Relaxed crystal structures

Cd3Mn2Te5 (I-4m2), relaxed in r2SCAN+rVV10:
{"group": "I-4m2", "cell": {"a": 4.543, "c": 32.013}, "sites": [["Cd", "2a", 0, 0, 0], ["Cd", "4e", 0, 0, 0.1981], ["Mn", "4e", 0, 0, 0.401], ["Te", "2c", 0, 0.5, 0.25], ["Te", "4f", 0, 0.5, 0.0522], ["Te", "4f", 0, 0.5, 0.6459]]}

Rb2Mn3Te4 (C222), relaxed in r2SCAN+rVV10:
{"group": "C222", "cell": {"a": 6.268, "b": 14.945, "c": 6.266}, "sites": [["Mn", "2b", 0, 0.5, 0], ["Mn", "2c", 0.5, 0, 0.5], ["Mn", "2d", 0, 0, 0.5], ["Rb", "4k", 0.25, 0.25, 0.7486], ["Te", "8l", 0.2532, 0.1062, 0.253]]}

Mn4SnTe5 (I4/mmm), relaxed in r2SCAN+rVV10:
{"group": "I4/mmm", "cell": {"a": 4.35, "c": 31.49}, "sites": [["Sn", "2a", 0, 0, 0], ["Mn", "8g", 0, 0.5, 0.1537], ["Te", "2b", 0, 0, 0.5], ["Te", "4e", 0, 0, 0.1022], ["Te", "4e", 0, 0, 0.2947]]}

MgMn2Te3 (P4/nmm), relaxed in r2SCAN+rVV10:
{"group": "P4/nmm", "origin": 1, "cell": {"a": 4.496, "c": 17.843}, "sites": [["Mg", "2a", 0, 0, 0], ["Mn", "4f", 0, 0, 0.3361], ["Te", "2c", 0, 0.5, 0.0933], ["Te", "2c", 0, 0.5, 0.4239], ["Te", "2c", 0, 0.5, 0.7517]]}

Mn2FeTe3 (Pmmn), relaxed in r2SCAN+rVV10:
{"group": "Pmmn", "origin": 1, "cell": {"a": 12.791, "b": 4.265, "c": 6.105}, "sites": [["Fe", "2a", 0, 0, 0.0083], ["Mn", "4f", 0.3335, 0, -0.0032], ["Te", "2b", 0, 0.5, 0.2691], ["Te", "4f", 0.1622, 0, 0.734]]}

Mn2Sb2Te5 (P-3m1), relaxed in r2SCAN+rVV10:
{"group": "P-3m1", "cell": {"a": 4.325, "c": 17.7}, "sites": [["Te", "1a", 0, 0, 0], ["Sb", "2d", "1/3", "2/3", 0.1109], ["Te", "2d", "1/3", "2/3", 0.7944], ["Te", "2d", "1/3", "2/3", 0.3938], ["Mn", "2d", "1/3", "2/3", 0.5467]]}

HgMn4Te4 (I4/mmm), relaxed in r2SCAN:
{"group": "I4/mmm", "cell": {"a": 4.382, "c": 29.242}, "sites": [["Hg", "2a", 0, 0, 0], ["Mn", "8g", 0, 0.5, 0.1404], ["Te", "4e", 0, 0, 0.1961], ["Te", "4e", 0, 0, 0.4154]]}
